Relaxed structures: amorphous Ni59N31W10

A learned potential made each cell by melting and quenching, and DFT then relaxed it at 0 K.

A cell of the glass, with its volume free (N30Ni58W10), relaxed in r2SCAN:
98
Lattice="10.2417 0 0 0 10.2417 0 0 0 10.2417" pbc="T T T"
N 6.882 2.739 0.076
Ni 2.166 3.114 0.249
Ni 7.369 6.888 0.247
W 1.978 7.239 0.244
Ni 2.774 0.771 0.347
Ni 5.007 2.37 0.303
N 2.381 9.14 0.59
Ni 8.927 5.057 0.798
N 3.776 6.653 0.837
N 9.041 9.182 0.8
Ni 0.597 9.455 0.852
Ni 4.974 10.224 1.082
Ni 9.004 0.832 1.242
N 3.743 3.254 1.24
Ni 10.239 3.223 1.334
Ni 9.687 7.405 1.371
Ni 7.295 9.104 1.431
Ni 5.308 7.549 1.516
Ni 7.683 3.036 1.776
Ni 0.943 5.403 1.845
N 8.245 6.293 1.942
W 3.865 5.006 1.952
Ni 0.943 1.285 2.076
Ni 6.585 5.483 2.195
N 4.443 8.933 2.241
Ni 6.645 0.88 2.46
Ni 3.226 1.95 2.45
W 2.683 9.651 2.603
Ni 5.372 2.876 2.733
N 8.29 1.567 2.79
N 2.295 5.058 3.069
N 5.249 4.686 3.239
Ni 8.881 5.079 3.21
Ni 7.727 7.538 3.169
Ni 1.528 3.422 3.447
N 1.973 8.1 3.483
Ni 0.312 8.921 3.573
Ni 5.645 9.111 3.557
Ni 9.47 2.743 3.759
N 3.068 0.707 3.992
W 1.415 6.461 4.117
N 8.772 8.802 4.06
W 8.367 0.402 4.453
Ni 1.303 1.081 4.498
N 8.173 4.067 4.64
Ni 5.966 1.325 4.735
W 6.258 3.882 4.771
Ni 3.535 2.204 4.937
N 4.688 8.397 4.982
N 9.856 1.413 5.157
Ni 7.565 5.976 5.362
N 2.822 6.073 5.402
Ni 9.701 4.734 5.509
N 5.761 5.524 5.737
N 0.213 6.435 5.67
Ni 3.757 9.966 5.653
W 9.331 7.977 5.793
N 7.091 0.407 5.891
Ni 6.187 9 5.918
Ni 3.127 4.368 6.129
W 4.404 6.862 6.079
N 7.499 7.621 6.25
Ni 10.208 0.096 6.576
Ni 0.062 2.536 6.588
Ni 5.241 2.506 6.61
N 3.434 2.699 6.697
Ni 1.689 6.826 6.796
Ni 7.91 3.499 7.003
Ni 2.232 1.35 7.337
N 9.582 4.135 7.292
Ni 1.125 4.463 7.513
Ni 5.859 4.739 7.516
N 9.641 8.845 7.523
N 3.409 10.152 7.528
Ni 6.711 0.329 7.683
Ni 4.608 8.801 7.737
N 0.434 1.353 7.989
W 6.757 7.018 7.951
N 4.682 6.961 8.067
Ni 8.846 1.188 8.311
Ni 3.76 3.271 8.441
Ni 3.114 5.69 8.412
Ni 6.438 2.564 8.543
Ni 8.78 5.204 8.564
Ni 0.048 7.293 8.625
N 1.922 7.457 8.58
Ni 4.513 0.771 8.74
N 8.446 7.044 8.92
Ni 2.599 9.28 8.926
N 2.19 4.224 8.999
W 8.466 9.165 9.171
Ni 6.061 8.881 9.574
Ni 0.541 1.434 9.786
Ni 8.661 2.985 9.777
Ni 0.723 4.994 9.817
Ni 4.993 6.136 9.771
Ni 6.702 4.527 9.995
Ni 6.928 0.861 10.103

A cell of the glass, with its volume free (N32Ni60W10), relaxed in r2SCAN:
102
Lattice="10.4193 0 0 0 10.4193 0 0 0 10.4193" pbc="T T T"
Ni 7.655 1.288 0.154
Ni 1.934 3.748 0.226
W 4.965 5.054 0.238
Ni 9.026 8.194 0.182
N 9.511 1.518 0.282
Ni 1.017 1.54 0.461
N 5.941 6.764 0.457
N 5.988 0.529 0.603
N 2.867 2.101 0.619
Ni 7.455 3.653 0.78
N 0.279 4.408 0.783
Ni 7.71 6.217 0.841
Ni 3.129 6.772 0.808
W 4.862 2.031 0.91
Ni 0.765 7.591 1.097
N 2.415 8.425 1.053
Ni 7.142 9.663 1.306
N 5.631 3.73 1.545
N 8.891 9.11 1.731
W 9.424 0.471 1.992
N 0.923 0.826 2.271
W 9.704 4.871 2.348
W 5.33 7.143 2.305
Ni 4.97 10.252 2.336
N 8.214 3.734 2.501
Ni 9.099 7.372 2.526
W 2.812 1.377 2.612
N 6.127 8.783 2.611
Ni 6.772 4.923 2.748
W 2.473 8.194 2.95
Ni 4.613 3.551 3.053
N 0.514 7.914 3.11
N 3.318 9.998 3.134
N 8.068 1.106 3.252
Ni 6.37 1.417 3.773
N 0.663 5.036 3.806
N 3.882 6.977 3.79
Ni 8.673 2.7 3.941
N 3.203 2.783 3.914
Ni 1.523 3.434 3.907
Ni 2.434 5.795 3.928
Ni 0.504 1.253 4.065
Ni 7.039 8.215 4.088
Ni 5.312 5.882 4.456
Ni 0.577 9.246 4.545
Ni 8.808 0.19 4.618
Ni 8.075 6.046 4.569
W 0.023 6.775 4.606
Ni 6.178 3.534 4.824
Ni 4.306 1.813 5.042
Ni 2.865 10.243 4.951
Ni 3.639 4.098 5.226
Ni 5.515 10.207 5.228
Ni 10.122 4.269 5.349
Ni 3.229 7.699 5.431
N 1.154 0.328 5.513
N 6.768 5.157 5.488
N 6.9 8.96 5.779
Ni 8.61 8.327 5.952
N 10.41 8.05 6.058
Ni 1.608 1.934 6.239
N 4.035 9.211 6.167
Ni 9.564 2.03 6.408
Ni 7.908 3.833 6.395
Ni 7.633 0.209 6.601
Ni 10.301 10.001 6.715
Ni 5.97 2.012 6.799
N 7.792 2.033 6.893
N 0.42 3.354 6.874
Ni 1.83 4.536 6.946
N 3.642 4.661 6.966
Ni 1.183 6.973 7.006
W 5.591 4.897 7.062
Ni 4.021 0.492 7.158
W 5.634 8.627 7.212
N 5.469 6.777 7.337
Ni 3.717 2.866 7.361
Ni 3.576 6.46 7.513
Ni 2.796 8.741 7.582
Ni 9.931 4.757 7.853
Ni 0.994 2.699 8.496
N 0.145 6.438 8.47
Ni 8.812 6.957 8.49
Ni 8.342 9.323 8.533
Ni 1.282 0.249 8.632
Ni 7.748 2.616 8.574
N 10.095 9.767 8.56
N 3.033 10.304 8.56
N 6.473 9.38 8.75
Ni 9.52 1.075 8.899
N 5.903 4.771 8.989
Ni 5.688 0.591 9.123
Ni 5.431 2.978 9.068
Ni 7.727 4.894 9.094
Ni 0.58 8.231 9.071
Ni 1.738 5.922 9.226
Ni 3.296 1.528 9.293
Ni 6.782 7.892 9.729
Ni 2.767 9.223 9.94
Ni 9.592 3.304 10.151
N 3.12 5.192 10.256
Ni 9.919 5.805 10.272

A cell of the glass, with its volume free (N30Ni58W10), relaxed in r2SCAN:
98
Lattice="10.2252 0 0 0 10.2252 0 0 0 10.2252" pbc="T T T"
W 8.481 7.349 0.036
N 5.125 6.568 0.178
N 9.921 8.617 0.372
N 7.497 1.299 0.513
Ni 9.128 4.681 0.73
N 2.919 4.838 0.736
W 4.944 4.69 0.881
Ni 0.595 2.418 0.978
Ni 3.23 6.746 0.965
Ni 5.69 8.118 1.267
N 2.517 8.468 1.345
N 8.206 6.126 1.517
W 1.164 4.878 1.675
Ni 6.683 0.231 1.831
Ni 8.902 1.172 1.816
Ni 0.793 9.183 1.848
Ni 3.128 3.227 1.884
N 4.999 2.965 1.999
N 5.13 9.662 2.297
Ni 6.806 2.697 2.361
Ni 6.956 5.102 2.375
Ni 4.51 1.259 2.483
N 1.291 3.146 2.543
Ni 7.614 7.483 2.681
N 9.995 0.172 2.856
Ni 9.302 3.339 2.875
W 3.4 9.024 2.944
Ni 4.917 6.559 2.997
Ni 9.17 5.731 3.106
N 0.754 6.152 3.058
Ni 2.511 6.544 3.336
N 2.969 0.712 3.515
Ni 5.08 4.14 3.506
Ni 8.756 9.337 3.652
Ni 5.965 8.987 3.83
Ni 0.409 7.809 3.874
Ni 1.276 10.129 3.961
Ni 7.051 1.029 4.18
Ni 9.531 1.334 4.222
W 2.244 2.457 4.18
N 3.804 7.53 4.182
N 7.481 8.095 4.463
W 7.669 3.898 4.615
Ni 6.589 6.215 4.566
N 3.913 3.177 4.824
Ni 0.665 5.693 4.916
Ni 3.087 4.825 5.007
N 1.392 4.081 5.274
Ni 8.801 6.955 5.347
Ni 3.277 0.332 5.357
N 6.706 2.388 5.358
Ni 9.999 3.326 5.409
Ni 2.315 8.185 5.444
Ni 4.38 6.714 5.722
Ni 10.143 9.324 5.745
Ni 5.348 3.61 5.885
N 7.718 5.484 5.912
W 7.501 9.299 6.025
Ni 1.07 1.27 6.085
Ni 5.766 1.078 6.33
Ni 8.225 1.809 6.324
Ni 4.973 8.945 6.407
Ni 3.187 2.574 6.611
N 3.156 9.357 6.708
N 8.979 0.068 6.833
Ni 0.449 7.172 6.841
Ni 1.288 4.636 7.046
Ni 6.204 5.534 7.004
Ni 8.468 4.294 7.136
Ni 3.848 4.878 7.449
N 6.584 8.373 7.363
N 4.63 6.527 7.567
Ni 1.562 9.425 7.626
Ni 7.942 7.025 7.739
Ni 2.8 7.016 7.945
W 3.939 0.384 8.048
N 8.568 2.685 8.047
Ni 9.382 8.951 8.03
Ni 9.751 1.174 8.087
N 5.642 1.371 8.22
N 2.822 3.569 8.187
N 1.156 6.203 8.212
Ni 1.995 1.96 8.577
Ni 4.583 2.944 8.663
Ni 9.68 5.725 8.732
W 5.433 7.818 8.927
Ni 9.954 3.374 9.096
W 7.041 2.262 9.195
Ni 7.303 5.058 9.2
Ni 1.948 4.895 9.34
Ni 0.754 7.661 9.329
N 4.383 9.364 9.392
N 0.485 1.715 9.588
N 5.999 3.825 9.709
Ni 2.657 8.979 9.814
Ni 0.536 10.158 9.856
N 6.975 8.526 10.072
Ni 8.346 9.87 10.215

A cell of the glass, with its volume free (N32Ni60W10), relaxed in r2SCAN:
102
Lattice="10.3783 0 0 0 10.3783 0 0 0 10.3783" pbc="T T T"
Ni 3.168 6.833 0.003
N 5.917 1.153 0.461
Ni 0.935 2.642 0.498
Ni 7.697 8.24 0.572
Ni 10.161 9.181 0.738
Ni 10.125 6.823 0.757
N 5.876 8.045 0.796
N 7.187 4.238 0.957
Ni 2.297 9.43 1.06
Ni 7.969 5.882 1.211
Ni 7.413 0.522 1.329
N 2.811 0.859 1.287
Ni 8.857 3.595 1.27
N 2.537 5.682 1.288
N 9.923 2.108 1.524
Ni 4.567 0.404 1.647
Ni 6.182 2.676 1.629
Ni 3.113 2.623 1.724
Ni 1.032 4.645 1.706
N 8.55 9.491 1.669
Ni 5.794 5.024 1.834
N 4.555 3.626 2.154
Ni 1.613 7.088 2.204
Ni 9.637 0.398 2.432
W 5.92 7.802 2.687
Ni 9.66 5.643 2.841
W 3.381 4.91 2.938
N 4.804 6.259 2.922
W 9.069 8.027 2.868
N 5.388 9.678 2.973
Ni 2.475 0.701 3.095
W 0.206 2.645 3.322
N 6.831 2.161 3.366
Ni 3.697 9.041 3.399
Ni 1.046 9.148 3.442
N 0.72 0.7 3.544
N 7.451 7.735 3.935
W 5.628 0.924 4.111
Ni 1.171 4.774 4.192
Ni 2.738 7.065 4.332
Ni 8.297 1.232 4.396
Ni 2.701 2.841 4.395
N 9.108 2.989 4.385
N 9.95 8.537 4.539
Ni 7.765 5.876 4.565
Ni 7.333 3.473 4.713
N 9.713 5.674 4.668
Ni 5.124 6.23 4.822
N 7.012 10.372 5.03
N 4.193 1.899 5.122
Ni 4.932 3.733 5.154
W 0.549 7.059 5.188
Ni 0.96 0.787 5.338
N 6.337 4.88 5.345
Ni 6.754 8.649 5.487
Ni 3.325 0.24 5.704
Ni 2.941 5.029 5.705
N 9.428 0.531 5.753
Ni 9.436 4.285 5.833
Ni 4.241 8.336 5.762
Ni 1.198 3.196 6.192
N 5.675 7.326 6.234
Ni 9.24 9.046 6.26
Ni 7.107 1.103 6.489
N 2.817 9.096 6.642
Ni 2.375 7.276 6.948
W 4.798 2.073 7.052
N 9.961 3.049 7.13
Ni 6.353 4.285 7.107
Ni 1.085 9.395 7.112
Ni 5.251 9.996 7.224
N 2.967 5.582 7.427
W 9.855 1.097 7.518
Ni 10.246 7.116 7.533
Ni 2.066 1.332 7.556
N 8.516 7.877 7.65
N 6.546 2.373 7.946
Ni 2.994 3.779 7.868
W 6.623 7.615 7.883
Ni 8.316 3.046 8.027
N 3.532 2.108 8.434
N 6.204 5.678 8.429
Ni 3.063 9.594 8.42
Ni 0.691 3.126 8.606
Ni 1.53 5.584 8.551
Ni 4.362 5.601 8.57
N 6.127 9.336 8.72
Ni 9.427 9.134 8.806
N 8.595 0.419 8.9
W 6.687 0.766 9.159
N 0.121 6.417 9.34
Ni 8.622 6.734 9.268
Ni 0.903 0.195 9.422
Ni 1.223 8.038 9.437
Ni 7.31 4.626 9.55
Ni 10.046 4.736 9.926
Ni 4.749 8.765 9.893
Ni 2.885 1.421 9.972
N 2.926 8.567 9.951
Ni 5.969 6.579 10.13
Ni 9.294 1.37 10.328
Ni 2.596 4.353 10.316

A cell of the glass, with its volume free (N30Ni58W10), relaxed in r2SCAN:
98
Lattice="10.237 0 0 0 10.237 0 0 0 10.237" pbc="T T T"
N 9.891 1.723 0.023
N 6.179 1.757 0.241
W 4.247 2.128 0.175
Ni 7.978 1.322 0.288
N 9.39 6.847 0.452
N 3.507 3.867 0.815
Ni 5.952 0.054 1.048
N 6.661 8.591 0.96
Ni 9.927 0.183 1.204
Ni 6.968 3.414 1.22
N 3.049 8.316 1.434
N 0.133 4.344 1.482
Ni 6.417 5.857 1.668
W 8.393 7.897 1.671
Ni 4.942 7.997 1.686
Ni 3.55 10.083 1.7
W 9.641 2.689 1.914
Ni 1.388 8.94 2.158
N 4.693 6.221 2.326
N 9.72 9.069 2.49
W 3.84 4.499 2.577
Ni 2.923 6.977 2.724
N 7.919 3.001 2.789
N 7.871 6.512 2.814
Ni 1.818 1.232 2.877
Ni 6.986 1.425 2.853
Ni 4.414 1.8 2.857
Ni 8.002 4.747 3.181
N 2.27 5.229 3.398
N 0.252 2.069 3.511
Ni 5.902 3.539 3.479
Ni 5.395 9.835 3.458
Ni 9.808 0.324 3.651
N 2.961 2.365 3.717
N 1.7 8.027 3.847
Ni 5.627 5.953 3.9
Ni 2.994 9.356 4.046
Ni 9.988 8.197 4.223
N 6.737 0.542 4.411
Ni 2.518 3.816 4.734
Ni 7.866 9.424 4.808
W 1.476 6.349 4.896
Ni 8.003 6.736 4.859
N 9.822 6.279 4.952
N 4.575 9.144 4.998
Ni 8.073 1.676 5.074
Ni 3.162 1.39 5.241
Ni 0.7 1.946 5.278
Ni 9.414 4.444 5.268
Ni 5.969 8.055 5.457
Ni 4.757 3.195 5.581
Ni 6.807 4.517 5.551
N 6.223 6.265 5.596
W 5.536 0.382 6.035
Ni 4.44 5.738 5.974
N 8.15 3.341 6.074
N 2.664 5.141 6.108
Ni 3.507 8.108 6.146
Ni 9.89 10.196 6.173
N 1.73 7.645 6.486
Ni 8.367 8.276 6.814
N 3.614 0.528 6.853
Ni 6.719 2.503 6.922
Ni 9.835 6.326 6.87
N 0.65 1.28 7.03
Ni 9.318 2.335 7.046
Ni 7.76 0.285 7.219
Ni 2.795 3.684 7.228
Ni 6.765 6.449 7.376
Ni 8.29 4.549 7.556
Ni 4.474 2.032 7.732
W 2.166 6.22 7.745
Ni 0.53 8.458 7.708
Ni 0.453 4.267 7.836
Ni 5.255 4.448 7.786
Ni 6.024 8.847 7.782
Ni 4.419 7.035 8.228
N 9.036 8.794 8.418
W 3.788 9.671 8.387
W 1.007 2.051 8.746
N 2.009 8.882 8.75
Ni 6.133 0.702 8.817
N 2.927 2.533 8.768
N 5.745 5.863 8.904
Ni 8.684 7.057 8.948
Ni 9.629 0.165 8.986
Ni 6.473 3.022 9.155
Ni 8.967 3.247 9.403
Ni 2.445 4.208 9.53
Ni 7.346 5.146 9.658
N 1.775 5.993 9.695
Ni 7.679 9.226 9.682
Ni 6.203 7.345 9.883
Ni 2.597 7.658 10.024
Ni 1.676 10.163 10.018
W 0.029 5.274 10.111
N 3.505 0.347 10.164
Ni 4.919 4.846 10.212

A cell of the glass, with its volume free (N32Ni60W10), relaxed in r2SCAN:
102
Lattice="10.3366 0 0 0 10.3366 0 0 0 10.3366" pbc="T T T"
Ni 5.331 1.885 0.076
N 8.16 4.977 0.161
N 9.04 0.878 0.325
W 0.643 1.124 0.306
Ni 2.741 5.23 0.36
N 4.51 5.353 0.382
Ni 3.961 8.707 0.569
W 8.827 6.689 0.743
Ni 1.218 3.51 0.984
Ni 6.418 7.942 1.198
Ni 8.38 9.726 1.254
Ni 3.228 2.282 1.385
Ni 2.045 7.404 1.386
Ni 8.111 1.853 1.579
Ni 5.043 4.011 1.552
N 4.99 2.09 1.841
Ni 0.475 5.646 1.815
Ni 7.386 4.8 1.888
Ni 4.274 6.367 1.902
Ni 5.824 0.392 2.133
N 7.583 6.851 2.216
W 2.568 10.014 2.175
N 0.827 0.732 2.294
N 0.701 3.983 2.651
Ni 2.65 4.579 2.729
Ni 10.189 7.789 2.834
N 1.54 8.449 2.837
Ni 4.785 8.542 2.971
N 9.145 9.295 3.006
Ni 6.316 2.594 3.13
N 6.102 4.453 3.104
N 4.28 10.306 3.09
Ni 1.467 2.32 3.167
Ni 9.367 3.403 3.253
Ni 7.457 8.527 3.325
Ni 8.686 6.058 3.489
W 9.647 0.708 3.599
N 8.098 1.96 3.557
Ni 3.957 1.747 3.687
N 4.418 6.875 3.72
W 2.465 7.155 4.015
Ni 0.752 4.886 4.217
W 4.8 5.006 4.329
Ni 7.072 0.414 4.412
Ni 3.596 9.737 4.715
Ni 2.798 3.574 4.899
Ni 5.893 7.45 4.91
N 6.896 9.035 5.085
N 0.329 0.614 5.234
Ni 7.843 2.595 5.283
N 8.404 6.433 5.265
Ni 10.217 6.932 5.305
N 1.548 6.087 5.364
Ni 2.091 1.222 5.487
N 3.698 2.133 5.578
Ni 5.559 2.138 5.59
Ni 0 2.503 5.57
Ni 8.916 4.726 5.643
N 2.829 8.316 5.604
N 5.552 5.825 5.852
Ni 1.276 9.328 5.893
W 8.195 8.07 6.25
Ni 5.616 9.572 6.315
N 10.11 8.415 6.511
Ni 6.315 4.363 6.601
Ni 9.654 0.105 6.776
W 1.127 4.811 6.798
Ni 7.247 0.845 6.949
N 9.829 3.721 6.924
Ni 4.019 3.492 6.988
Ni 4.022 0.998 7.062
W 3.549 8.624 7.349
Ni 5.705 6.97 7.363
Ni 8.254 3.229 7.736
N 2.461 3.833 7.791
N 7.543 7.126 7.785
Ni 0.263 2.296 7.972
N 8.235 10.066 8.001
Ni 5.887 2.288 8.133
N 1.108 6.242 8.107
Ni 0.8 8.047 8.062
Ni 1.571 0.242 8.173
N 4.013 7.047 8.2
Ni 3.018 5.524 8.29
N 6.641 3.92 8.372
N 3.381 10.27 8.402
Ni 7.336 5.648 8.899
Ni 5.279 10.233 8.853
W 7.326 8.585 9.089
Ni 9.812 9.753 9.203
Ni 2.594 2.862 9.32
Ni 4.973 4.287 9.304
Ni 7.608 0.96 9.446
N 0.672 2.826 9.685
Ni 5.078 6.843 9.77
Ni 0.838 6.44 9.874
Ni 9.699 4.153 9.995
N 5.599 8.692 10.015
Ni 3.157 0.533 10.109
Ni 7.228 3.404 10.104
Ni 1.559 9.064 10.147
N 8.934 8.438 10.209
